Relaxed structures from a DFT study of one H2O molecule in organosilicate glass (SiCOH) with one methyl group to each Si (modelled as Si22C22O33H66)

They can include metastable forms, forms that only their symmetry keeps from distorting, and reference structures, such as a clean host or a free molecule. Many lattices were held, and may come from another functional. Learned potentials proposed many of the starting structures, and made any amorphous part.

A cell of the film (22 C, 66 H, 33 O and 22 Si atoms), relaxed in r2SCAN+rVV10:
143
Lattice="11.0894 -0.0019 -0.0105 -0.0254 12.0279 0.3979 -0.02 0.3939 12.4046" pbc="T T T"
Si 4.719 3.517 0.14
C 5.826 2.047 0.187
H 0.95 1.759 0.265
O 1.319 7.09 0.307
C 0.79 2.837 0.369
H 10.834 2.986 0.637
O 5.551 4.844 0.607
O 6.152 7.365 0.974
Si 6.347 8.994 1.096
H 6.19 1.869 1.203
O 3.479 3.317 1.175
O 3.676 6.585 1.269
H 3.965 9.516 1.406
Si 5.223 6.153 1.522
Si 1.933 3.493 1.65
Si 2.096 6.58 1.649
H 8.96 2.502 1.889
H 9.417 4.216 1.878
H 10.046 7.129 1.917
O 7.725 9.257 1.943
O 1.629 5.06 1.99
C 4.879 9.714 1.978
H 4.979 10.799 2.091
H 10.61 12.038 2.115
H 7.737 3.746 2.171
H 8.509 6.311 2.219
H 0.86 10.893 2.215
C 8.78 3.473 2.366
H 0.974 0.402 2.706
C 9.268 6.96 2.665
H 2 8.725 2.841
C 0.282 11.621 2.795
H 7.445 12.045 2.877
O 1.759 2.675 3.043
H 4.753 9.284 2.979
C 1.78 7.682 3.087
Si 8.523 8.558 3.176
C 5.475 5.779 3.309
H 0.75 7.635 3.446
H 6.092 0.559 3.458
H 9.714 6.426 3.507
H 4.849 4.924 3.592
H 6.51 5.535 3.568
O 9.698 9.546 3.665
H 5.18 6.632 3.93
H 2.438 7.402 3.918
C 6.972 11.974 3.863
H 6.67 10.931 4.001
Si 9.114 3.365 4.177
Si 10.556 10.804 4.218
O 7.441 8.341 4.383
O 10.707 3.272 4.471
Si 1.187 2.894 4.556
Si 8.147 0.481 4.799
O 8.338 2.088 4.789
O 8.537 4.681 4.935
H 2.095 5.162 4.87
H 4.415 1.442 5.033
O 9.581 11.824 5.017
H 3.827 11.856 4.977
O 1.353 1.476 5.33
O 0.57 10.239 5.278
C 4.019 0.5 5.429
C 2.155 4.213 5.413
H 3.211 3.928 5.474
H 10.366 7.337 5.59
H 0.09 5.776 5.775
Si 7.332 8.17 5.996
C 10.417 6.426 6.197
H 4.894 8.049 6.175
Si 2.442 0.794 6.333
Si 8.796 5.544 6.288
H 5.461 9.733 6.253
H 1.804 4.37 6.439
O 7.569 6.614 6.416
H 1.755 7.869 6.356
H 4.769 12.094 6.464
C 5.673 8.707 6.573
O 8.521 9.076 6.64
O 7.489 12.105 6.637
Si 0.935 10.129 6.859
C 1.933 8.605 7.144
H 10.752 6.711 7.198
H 3.001 8.84 7.158
O 1.791 11.437 7.307
O 2.722 1.788 7.595
O 8.752 4.534 7.56
H 5.612 8.672 7.667
O 10.665 10.114 7.744
H 3.271 6.1 7.914
Si 9.188 9.543 8.035
O 9.014 1.195 8.11
H 4.63 4.977 8.053
H 1.667 8.146 8.1
Si 7.781 12.173 8.233
H 5.849 1.544 8.286
C 3.995 5.669 8.615
C 6.263 0.625 8.716
O 8.271 10.69 8.719
O 0.395 1.793 8.795
Si 1.972 2.081 9.013
H 4.629 6.48 8.985
O 9.238 8.286 9.04
H 5.473 11.873 9.031
Si 8.876 4.606 9.183
Si 9.96 1.717 9.324
O 2.154 3.653 9.383
O 9.93 5.792 9.555
H 6.826 5.883 9.6
O 9.471 3.208 9.745
H 6.517 4.146 9.678
H 3.301 8.672 9.702
H 6.444 0.801 9.782
C 7.235 4.927 9.946
Si 3.11 4.817 9.987
Si 9.954 7.313 10.122
C 2.704 0.982 10.302
O 0.424 7.769 10.252
H 3.785 1.147 10.364
H 2.514 11.963 10.421
C 9.841 0.59 10.78
O 2.19 5.869 10.822
C 3.09 8.596 10.773
H 10.163 11.612 10.918
O 4.142 4.116 11.033
H 7.296 4.967 11.038
H 8.809 0.501 11.139
Si 1.735 7.401 11.136
H 2.825 9.596 11.135
H 5.62 10.075 11.234
H 2.276 1.146 11.294
H 4.006 8.284 11.285
H 7.36 9.745 11.258
H 10.449 0.957 11.612
H 8.012 7.266 11.634
C 9.092 7.404 11.734
H 0.925 3.703 11.799
C 6.531 10.162 11.836
H 6.675 2.585 11.941
H 6.73 11.232 11.972
H 9.265 8.361 12.237
H 5.274 1.543 12.262
H 9.467 6.612 12.389

A cell of the film with one added H2O (22 C, 68 H, 34 O and 22 Si atoms), relaxed in r2SCAN+rVV10:
146
Lattice="11.7805 -0.0868 0.4694 -0.0951 12.0112 -0.5051 0.4679 -0.5009 11.1745" pbc="T T T"
O 1.194 5.668 0.016
O 6.344 6.798 0.16
O 0.804 10.805 0.256
C 10.387 0.225 0.522
H 10.81 1.234 0.521
Si 2.689 5.721 0.671
H 7.932 9.373 0.711
Si 2.386 10.809 0.651
H 2.86 1.219 0.976
H 7.334 11.8 1.029
H 10.252 3.565 1.125
O 3.066 7.248 1.051
C 8.795 8.814 1.089
O 7.243 2.678 1.207
H 9.339 5.077 1.203
H 10.05 0.005 1.541
H 8.404 7.935 1.611
H 5.605 8.946 1.563
C 3.116 0.438 1.698
H 4.209 0.375 1.718
C 9.634 4.191 1.777
H 9.312 9.455 1.805
O 2.579 9.717 1.834
H 2.681 3.556 1.87
H 0.7 1.337 2.046
C 2.819 4.608 2.135
Si 3.323 8.325 2.261
H 6.493 10.881 2.299
H 6.091 0.528 2.402
Si 8.14 3.31 2.422
C 6.948 -0.141 2.514
C 5.132 8.602 2.487
H 10.269 4.534 2.602
H 3.827 4.703 2.559
H 2.774 0.746 2.688
H 0.571 2.991 2.675
C 0.179 1.974 2.762
H 6.759 5.298 2.784
H 5.637 7.672 2.77
H 2.097 4.858 2.918
H 10.902 1.912 2.961
H 11.297 9.076 3.1
O 8.612 2.031 3.341
H 5.3 9.338 3.281
C 7.061 4.445 3.406
O 9.286 11.57 3.434
H 6.159 3.926 3.745
Si 8.097 0.548 3.764
H 1.501 7.545 3.77
C 2.582 7.705 3.838
H 9.788 8.495 3.831
C 10.681 9.101 4.006
H 3.05 6.759 4.129
H 3.413 11.127 4.226
H 7.573 4.825 4.297
H 4.7 0.404 4.512
Si 0.31 1.362 4.484
Si 10.281 10.83 4.494
H 2.768 8.417 4.649
O 11.658 11.69 4.569
H 11.249 8.63 4.815
H 7.5 8.831 4.853
H 4.098 4.865 5.036
O 1.802 1.58 5.083
H 0.582 4.975 5.091
O 7.342 0.658 5.207
C 4.083 -0.11 5.255
H 6.606 10.271 5.345
H 1.257 9.928 5.368
H 4.656 11.414 5.466
C 7.135 9.39 5.722
O 11.011 2.09 5.847
H 5.476 5.576 5.893
C 4.538 5.028 6.025
O 9.558 10.861 5.965
Si 2.929 1.035 6.12
C 1.065 5.012 6.075
H 1.71 5.895 6.092
H 1.688 4.119 6.173
H 6.413 8.754 6.244
O 6.233 2.808 6.26
H 7.77 6.475 6.346
C 1.012 9.695 6.408
Si 7.218 1.559 6.537
H 3.852 5.656 6.6
H 1.226 8.637 6.582
O 3.659 2.364 6.703
Si 8.536 9.912 6.807
Si 4.865 3.433 6.882
O 8.649 2.107 7.005
H 11.714 9.747 7.001
Si 10.236 2.325 7.249
O 9.39 8.644 7.337
O 2.212 0.267 7.364
H 8.249 5.104 7.352
C 7.987 6.165 7.374
O 10.416 3.895 7.629
Si 1.914 10.817 7.551
O 6.546 0.658 7.71
O 10.825 6.491 7.702
Si 11.548 5.033 7.838
H 5.091 7.861 7.822
O 3.383 10.209 7.92
H 7.068 6.277 7.957
Si 9.386 7.176 8.03
O 8.007 10.739 8.11
H 10.805 0.196 8.316
O 5.069 3.698 8.473
H 1.445 7.8 8.485
C 10.854 1.251 8.598
H 2.824 6.713 8.752
C 5.311 8.276 8.81
H 11.893 1.483 8.854
H 7.891 3.671 8.926
O 0.364 4.949 8.882
H 6.396 8.393 8.903
O 1.076 11.051 8.921
Si 6.97 -0.186 9.033
Si 4.466 9.895 9.092
O 5.561 11.1 9.105
H 2.232 2.832 9.209
C 1.987 7.225 9.241
H 3.128 1.341 9.52
H 10.243 1.384 9.494
H 4.987 7.547 9.56
O 9.286 7.367 9.651
C 2.948 2.355 9.887
Si 4.511 3.324 9.955
H 9.28 3.423 9.992
C 8.199 3.585 9.97
Si 0.868 5.997 10.032
H 2.401 7.924 9.971
O 7.58 0.788 10.164
O 11.222 9.094 10.302
H 7.993 4.538 10.468
O 3.727 9.859 10.529
H 7.342 6.65 10.603
O 4.256 4.759 10.714
Si 11.998 10.48 10.679
Si 7.277 2.255 10.829
O 5.666 2.513 10.757
Si 10.319 7.846 10.839
H 2.464 2.286 10.867
H 6.011 5.915 10.941
H 9.984 -0.287 11.033
O 11.342 6.62 11.176

A cell of the film with one added H2O (22 C, 68 H, 34 O and 22 Si atoms), relaxed in r2SCAN+rVV10:
146
Lattice="11.7805 -0.0868 0.4694 -0.0951 12.0112 -0.5051 0.4679 -0.5009 11.1745" pbc="T T T"
O 1.063 5.598 0.093
O 0.872 10.661 0.27
C 10.536 0.22 0.592
H 11.016 1.204 0.591
Si 2.575 5.677 0.745
H 7.875 9.3 0.693
Si 2.454 10.774 0.655
H 2.679 1.196 0.899
H 5.513 8.928 0.938
H 10.108 3.466 0.959
H 9.26 5.014 1.102
O 2.849 7.232 1.096
C 8.772 8.809 1.083
H 7.185 11.653 1.104
O 7.07 2.716 1.219
H 10.206 0.011 1.615
C 3.059 0.468 1.622
H 4.151 0.532 1.584
C 9.552 4.11 1.649
H 8.445 7.93 1.649
H 5.687 7.364 1.742
H 9.254 9.506 1.771
C 5.291 8.38 1.86
O 2.749 9.748 1.88
H 2.592 3.543 2.003
H 0.825 1.758 2.141
C 6.724 11.835 2.081
C 2.778 4.599 2.223
Si 3.465 8.303 2.169
H 11.783 6.011 2.286
H 6.016 0.548 2.431
Si 8.082 3.269 2.382
H 10.235 4.421 2.446
H 6.285 10.903 2.444
H 2.734 0.76 2.623
H 3.822 4.676 2.555
H 5.837 8.854 2.682
C 0.139 2.183 2.875
H 10.899 1.97 2.978
H 0.332 3.258 2.955
H 2.125 4.906 3.044
H 6.818 5.303 2.974
H 11.271 9.128 3.046
O 8.585 1.956 3.232
O 11.759 6.118 3.252
H 11.33 6.971 3.398
O 9.204 11.516 3.434
C 7.126 4.392 3.501
Si 8.039 0.524 3.764
H 9.803 8.498 3.846
H 6.225 3.893 3.873
C 3.082 7.799 3.905
H 2.011 7.614 4.039
C 10.694 9.119 3.979
H 3.408 11.183 4.142
H 3.613 6.876 4.161
H 7.72 4.686 4.374
H 4.654 0.501 4.476
Si 0.262 1.4 4.524
Si 10.27 10.846 4.469
O 11.636 11.717 4.454
H 3.399 8.569 4.618
H 11.312 8.677 4.769
H 7.511 8.858 4.907
H 4.051 4.836 5.052
H 0.586 4.994 5.101
C 4.063 -0.066 5.201
O 7.343 0.729 5.222
O 1.742 1.579 5.157
H 6.66 10.346 5.345
H 1.39 9.857 5.367
H 4.662 11.443 5.377
C 7.157 9.46 5.753
O 10.925 2 5.943
H 5.455 5.54 5.877
C 4.506 5.016 6.031
O 9.615 10.879 5.968
Si 2.91 1.02 6.137
C 1.051 4.98 6.095
H 1.723 5.842 6.145
H 1.648 4.067 6.183
O 6.207 2.825 6.347
H 6.412 8.866 6.291
H 7.71 6.547 6.36
C 1.105 9.628 6.399
Si 7.183 1.565 6.589
H 3.841 5.675 6.595
H 1.311 8.569 6.578
O 3.631 2.348 6.726
Si 8.578 9.957 6.827
Si 4.812 3.439 6.924
H 11.805 9.687 6.959
O 8.595 2.083 7.138
Si 10.186 2.314 7.345
H 8.274 5.137 7.265
O 9.406 8.666 7.342
O 2.25 0.207 7.383
C 7.986 6.187 7.358
O 10.369 3.901 7.647
Si 1.982 10.75 7.564
O 6.491 0.601 7.7
O 10.824 6.493 7.671
Si 11.52 5.026 7.839
H 5.19 7.811 7.834
O 3.46 10.163 7.936
H 7.1 6.241 7.995
Si 9.391 7.187 8.018
O 8.084 10.81 8.128
O 4.953 3.723 8.515
H 1.478 7.715 8.514
H 10.683 0.243 8.559
C 10.83 1.312 8.736
H 2.838 6.622 8.846
C 5.372 8.208 8.837
H 11.901 1.483 8.892
O 1.146 10.969 8.938
Si 6.985 -0.177 9.042
H 7.639 3.779 8.953
H 6.455 8.306 8.975
Si 4.537 9.833 9.11
O 5.637 11.033 9.146
H 2.094 2.865 9.183
C 1.993 7.153 9.299
O 12.082 4.857 9.37
H 2.953 1.352 9.494
O 9.316 7.363 9.636
H 5.016 7.462 9.555
H 10.307 1.575 9.66
C 2.79 2.366 9.866
Si 4.364 3.315 9.976
C 7.933 3.722 10.003
H 9.026 3.671 10.042
H 2.391 7.864 10.026
O 7.539 0.87 10.139
Si 0.823 5.959 10.066
O 11.227 9.081 10.319
H 7.626 4.662 10.48
O 3.802 9.801 10.548
Si 12.071 10.419 10.707
H 2.289 2.306 10.839
Si 7.12 2.295 10.834
O 5.498 2.444 10.755
O 4.113 4.72 10.772
Si 10.309 7.841 10.839
H 10.121 -0.233 11.121
O 11.32 6.614 11.223

A cell of the film with one added H2O (22 C, 68 H, 34 O and 22 Si atoms), relaxed in r2SCAN+rVV10:
146
Lattice="11.7805 -0.0868 0.4694 -0.0951 12.0112 -0.5051 0.4679 -0.5009 11.1745" pbc="T T T"
O 1.084 5.615 0.128
O 10.881 7.241 0.183
O 0.855 10.761 0.266
C 10.488 0.261 0.547
H 10.932 1.261 0.548
H 7.871 9.476 0.535
Si 2.44 10.799 0.651
Si 2.588 5.681 0.766
H 2.811 1.214 0.91
H 10.129 3.487 0.872
H 9.26 5.022 0.976
C 8.708 8.942 0.995
H 7.263 11.797 1.026
O 2.923 7.229 1.103
O 7.128 2.698 1.173
H 5.568 8.858 1.262
H 8.298 8.079 1.531
H 10.152 0.045 1.567
C 3.125 0.462 1.64
H 4.219 0.454 1.629
C 9.58 4.148 1.554
H 9.168 9.612 1.723
O 2.677 9.746 1.864
H 2.593 3.559 2.032
H 0.804 1.566 2.076
Si 3.368 8.313 2.243
C 5.214 8.445 2.212
Si 8.123 3.317 2.325
H 10.272 4.508 2.32
C 2.735 4.619 2.265
H 5.665 7.453 2.333
H 6.426 10.916 2.326
H 6.048 0.565 2.409
C 6.895 -0.118 2.518
H 2.796 0.773 2.634
H 3.748 4.724 2.675
C 0.173 2.085 2.798
H 0.431 3.148 2.792
H 6.743 5.298 2.802
H 10.915 1.914 2.94
H 2.018 4.897 3.043
H 5.586 9.077 3.025
H 11.278 9.138 3.008
O 8.622 2.035 3.233
C 7.12 4.452 3.389
O 9.249 11.591 3.418
Si 8.078 0.587 3.728
H 9.792 8.522 3.75
H 6.261 3.922 3.814
H 1.686 7.653 3.944
C 2.773 7.784 3.913
C 10.679 9.137 3.925
H 3.401 11.167 4.121
H 7.725 4.844 4.213
H 3.235 6.834 4.2
H 4.671 0.463 4.428
Si 0.291 1.401 4.492
Si 10.267 10.851 4.455
O 10.384 5.005 4.654
H 3.05 8.52 4.675
H 11.267 8.652 4.711
H 7.51 8.787 4.892
O 11.727 -0.28 5.035
H 10.436 4.099 5
O 1.764 1.597 5.137
H 4.043 4.858 5.078
C 4.074 -0.082 5.164
O 7.339 0.761 5.172
H 6.653 10.275 5.318
H 4.667 11.425 5.345
H 0.928 4.803 5.361
H 10.411 5.572 5.439
H 1.306 9.885 5.38
C 7.151 9.392 5.733
O 10.963 2.121 5.848
H 5.542 5.489 5.781
O 9.571 10.859 5.939
C 4.576 5.031 6.017
Si 2.944 1.028 6.102
H 6.405 8.801 6.272
O 6.27 2.85 6.388
C 1.221 4.901 6.412
H 7.755 6.494 6.354
C 1.036 9.681 6.421
H 1.848 5.794 6.496
Si 7.217 1.558 6.565
H 3.997 5.742 6.61
H 1.201 8.618 6.613
O 3.691 2.347 6.678
H 1.825 4.027 6.675
Si 8.566 9.912 6.804
Si 4.854 3.451 6.922
H 11.744 9.783 6.996
O 8.654 2.036 7.094
Si 10.238 2.288 7.296
H 8.252 5.116 7.338
O 9.428 8.641 7.32
O 2.293 0.225 7.359
C 7.997 6.178 7.376
O 10.826 6.432 7.576
Si 1.974 10.782 7.555
O 6.526 0.579 7.661
O 10.407 3.856 7.683
H 5.178 7.804 7.844
O 3.431 10.14 7.92
Si 11.527 4.998 7.955
H 7.098 6.289 7.987
Si 9.424 7.167 8.002
O 8.059 10.749 8.111
H 10.796 0.158 8.379
O 4.933 3.732 8.519
H 1.453 7.689 8.525
C 10.918 1.22 8.614
H 11.981 1.409 8.792
C 5.351 8.208 8.846
H 7.636 3.718 8.89
H 2.784 6.562 8.869
O 1.16 11.049 8.935
Si 6.982 -0.207 9.011
H 6.432 8.312 8.991
Si 4.511 9.834 9.099
O 5.607 11.039 9.106
H 2.088 2.883 9.226
C 1.963 7.133 9.318
H 2.942 1.355 9.476
H 10.377 1.421 9.543
O 11.907 4.916 9.535
O 9.423 7.332 9.618
H 4.991 7.467 9.568
C 2.794 2.359 9.88
C 7.944 3.679 9.937
Si 4.374 3.299 9.987
H 9.037 3.632 9.966
H 2.399 7.855 10.012
O 7.552 0.831 10.108
Si 0.784 6.005 10.178
O 11.251 9.136 10.287
H 7.639 4.625 10.403
O 3.774 9.815 10.537
O 5.521 2.413 10.73
Si 12.065 10.49 10.688
Si 7.146 2.264 10.798
O 4.135 4.685 10.818
Si 10.332 7.91 10.847
H 2.31 2.273 10.859
H 10.079 -0.229 11.066

A cell of the film with one added H2O (22 C, 68 H, 34 O and 22 Si atoms), relaxed in r2SCAN+rVV10:
146
Lattice="11.7805 -0.0868 0.4694 -0.0951 12.0112 -0.5051 0.4679 -0.5009 11.1745" pbc="T T T"
O 1.029 5.572 0.002
O 0.84 10.694 0.262
C 10.469 0.189 0.566
H 10.93 1.181 0.59
Si 2.42 10.786 0.648
H 10.095 3.272 0.737
Si 2.483 5.685 0.731
H 7.903 9.351 0.737
H 9.414 4.892 0.938
H 5.463 8.902 0.869
H 2.727 1.228 0.967
O 2.743 7.24 1.089
C 8.784 8.807 1.089
H 7.232 11.691 1.105
O 7.028 2.836 1.284
C 9.672 3.968 1.469
H 10.124 -0.042 1.58
H 5.6 7.306 1.616
H 8.43 7.922 1.631
C 3.058 0.456 1.667
H 4.153 0.461 1.663
C 5.243 8.331 1.778
H 9.313 9.452 1.792
O 2.722 9.752 1.862
H 2.345 3.593 2.012
H 0.735 1.529 2.103
Si 3.423 8.299 2.134
C 6.79 11.778 2.103
H 10.468 4.224 2.175
C 2.551 4.643 2.243
Si 8.197 3.301 2.363
H 6.476 10.785 2.435
H 5.998 0.4 2.532
H 5.406 2.72 2.499
H 5.824 8.757 2.601
H 2.712 0.701 2.675
H 3.554 4.686 2.682
H 0.362 3.095 2.847
C 0.119 2.03 2.852
H 10.854 1.839 3.027
H 1.836 4.968 3.005
H 7.183 5.467 2.976
H 4.054 2.34 3.128
H 11.216 9.043 3.138
O 8.595 1.962 3.217
O 4.948 2.629 3.354
C 7.508 4.571 3.518
O 9.256 11.57 3.489
Si 8.061 0.537 3.785
C 3.069 7.813 3.882
H 9.714 8.505 3.915
H 6.661 4.181 4.089
H 3.535 6.854 4.129
H 1.992 7.722 4.058
C 10.626 9.091 4.06
H 8.284 4.875 4.232
H 3.445 11.118 4.207
Si 0.314 1.339 4.536
Si 10.275 10.838 4.531
O 11.677 11.661 4.545
H 4.759 0.392 4.595
H 3.461 8.56 4.583
H 11.204 8.613 4.858
H 4.19 4.781 5.017
H 0.476 5.003 5.023
H 7.462 8.901 4.975
O 1.83 1.552 5.078
O 7.336 0.76 5.227
C 4.103 -0.146 5.285
H 1.36 9.871 5.365
H 6.651 10.422 5.374
H 4.631 11.344 5.513
C 7.123 9.534 5.804
O 11.029 2.005 5.964
C 0.986 5.028 5.993
C 4.506 5.002 6.042
H 5.43 5.588 5.995
H 1.644 5.902 5.997
O 9.602 10.924 6.022
Si 2.943 1 6.136
H 1.601 4.126 6.07
H 7.688 6.553 6.335
O 6.258 2.865 6.433
H 6.362 8.972 6.354
C 1.126 9.612 6.402
H 3.739 5.61 6.526
Si 7.211 1.58 6.607
H 1.418 8.571 6.565
O 3.668 2.321 6.733
Si 4.824 3.437 6.949
Si 8.56 10.001 6.871
H 11.821 9.588 6.998
O 8.655 2.05 7.112
Si 10.231 2.322 7.335
H 8.227 5.154 7.269
C 7.947 6.209 7.342
O 9.376 8.687 7.34
O 2.192 0.234 7.364
O 10.352 3.923 7.592
Si 1.962 10.777 7.556
O 6.537 0.627 7.741
O 10.783 6.519 7.667
Si 11.493 5.056 7.783
H 5.161 7.861 7.823
O 3.459 10.239 7.933
H 7.052 6.28 7.966
Si 9.346 7.209 8.011
O 8.097 10.832 8.201
O 4.914 3.731 8.549
H 1.438 7.752 8.494
H 10.789 0.288 8.57
C 10.864 1.363 8.761
H 2.803 6.66 8.811
C 5.349 8.256 8.826
H 7.595 3.756 8.947
O 1.115 10.979 8.927
H 11.912 1.593 8.978
H 6.433 8.344 8.964
Si 7 -0.145 9.095
Si 4.524 9.885 9.108
H 2.087 2.834 9.212
O 5.632 11.077 9.177
O 12.102 4.857 9.284
C 1.953 7.179 9.271
H 2.973 1.335 9.512
H 4.986 7.511 9.542
O 9.248 7.397 9.625
H 10.271 1.586 9.653
C 2.786 2.341 9.896
Si 4.343 3.316 10.013
C 7.916 3.735 9.992
H 9.008 3.679 10.002
Si 0.79 5.957 10.008
H 2.345 7.88 10.011
O 7.541 0.895 10.215
O 11.218 9.064 10.3
H 7.624 4.692 10.443
O 3.769 9.835 10.536
Si 12.036 10.417 10.689
O 5.488 2.456 10.798
O 4.096 4.7 10.845
Si 10.277 7.837 10.815
H 2.277 2.258 10.863
Si 7.112 2.335 10.873
H 10.066 -0.273 11.078
O 11.259 6.577 11.138

A cell of the film with one added H2O (22 C, 68 H, 34 O and 22 Si atoms), relaxed in r2SCAN+rVV10:
146
Lattice="11.7805 -0.0868 0.4694 -0.0951 12.0112 -0.5051 0.4679 -0.5009 11.1745" pbc="T T T"
H 5.389 7.575 0.097
O 1.012 5.576 0.239
O 10.833 7.209 0.218
H 5.489 9.336 0.248
O 0.878 10.699 0.4
Si 2.498 10.784 0.608
C 10.478 0.211 0.731
H 10.9 1.22 0.721
H 7.98 9.585 0.687
H 2.63 1.204 0.824
C 5.36 8.406 0.808
H 10.009 3.443 0.877
Si 2.53 5.658 0.851
H 9.154 4.982 1.023
C 8.827 9.032 1.099
H 7.054 11.655 1.098
O 6.96 2.671 1.186
H 4.205 0.599 1.301
O 2.817 7.196 1.251
C 3.132 0.492 1.486
H 6.226 8.302 1.467
C 9.456 4.084 1.573
H 8.433 8.19 1.676
H 10.158 -0.005 1.754
Si 3.811 8.354 1.84
H 9.357 9.695 1.784
O 2.961 9.761 1.78
H 2.562 3.508 2.088
C 6.651 11.743 2.112
H 0.744 1.631 2.187
Si 7.995 3.234 2.325
H 10.16 4.404 2.348
C 2.751 4.561 2.314
H 2.929 0.777 2.524
H 6.349 10.749 2.46
H 5.853 0.359 2.557
H 3.795 4.639 2.641
C 0.11 2.127 2.926
H 6.701 5.247 2.908
H 0.381 3.186 2.955
H 10.852 1.968 3.065
H 11.238 9.082 3.128
O 8.512 1.922 3.165
H 2.116 4.855 3.155
C 7.05 4.359 3.45
O 9.143 11.537 3.472
H 4.878 7.093 3.642
C 4.271 8.006 3.586
Si 7.962 0.512 3.751
H 9.732 8.484 3.846
H 6.173 3.848 3.86
H 4.883 8.825 3.982
C 10.613 9.106 4.028
H 7.658 4.693 4.298
H 3.422 7.875 4.261
H 3.329 10.98 4.378
H 4.622 0.221 4.54
Si 10.19 10.834 4.505
O 11.558 11.705 4.532
Si 0.269 1.366 4.583
H 11.179 8.642 4.842
H 7.514 8.821 4.862
H 4.061 4.82 5.011
O 1.791 1.488 5.122
O 7.237 0.793 5.18
C 4.028 -0.236 5.336
H 6.607 10.259 5.343
H 0.791 4.829 5.408
H 4.622 11.322 5.549
H 1.05 9.754 5.629
C 7.127 9.374 5.726
H 5.518 5.477 5.766
C 4.545 5.019 5.972
O 9.499 10.878 5.993
O 11.04 2.033 6.069
Si 2.935 0.99 6.161
H 6.391 8.734 6.218
O 2.645 7.646 6.293
H 1.68 7.661 6.25
O 6.265 2.893 6.472
C 1.103 4.764 6.456
H 3.936 5.757 6.495
H 7.642 6.532 6.52
Si 7.172 1.569 6.588
H 1.529 3.768 6.608
H 1.895 5.497 6.621
C 0.646 9.94 6.628
O 3.7 2.323 6.663
H 2.881 8.462 6.767
Si 8.509 9.892 6.836
Si 4.81 3.477 6.929
H 11.524 10.455 6.977
O 8.628 1.984 7.1
H 0.33 9 7.089
O 9.386 8.63 7.349
Si 10.184 2.279 7.417
H 8.258 5.121 7.389
O 2.227 0.311 7.468
C 7.97 6.169 7.501
H 5.059 7.849 7.563
O 6.471 0.574 7.66
O 10.821 6.449 7.73
Si 1.817 10.891 7.661
O 10.29 3.864 7.768
O 3.23 10.066 7.825
Si 11.453 4.965 8.033
Si 9.398 7.18 8.089
O 7.964 10.711 8.142
H 7.111 6.212 8.176
O 4.82 3.79 8.526
C 5.19 8.159 8.604
H 10.594 0.202 8.657
H 1.419 7.677 8.669
C 10.756 1.269 8.837
H 6.262 8.228 8.814
H 7.539 3.653 8.89
H 2.706 6.485 8.886
Si 6.871 -0.249 8.998
H 11.82 1.425 9.046
Si 4.373 9.772 8.964
O 5.455 10.982 8.973
O 1.189 11.163 9.131
H 1.965 2.983 9.216
H 4.782 7.361 9.23
C 1.932 7.056 9.408
H 2.786 1.442 9.485
O 11.869 4.842 9.61
H 10.193 1.539 9.735
O 9.378 7.427 9.698
C 2.655 2.451 9.879
C 7.827 3.611 9.943
Si 4.257 3.347 9.988
H 8.918 3.563 9.992
H 2.416 7.721 10.126
O 7.373 0.756 10.157
Si 0.737 5.942 10.249
O 11.319 9.133 10.335
H 7.516 4.558 10.402
O 3.666 9.761 10.409
O 5.377 2.406 10.71
Si 6.993 2.217 10.803
Si 12.085 10.484 10.837
H 2.163 2.383 10.856
O 4.063 4.718 10.859
Si 10.353 7.94 10.902
H 10.063 -0.297 11.257
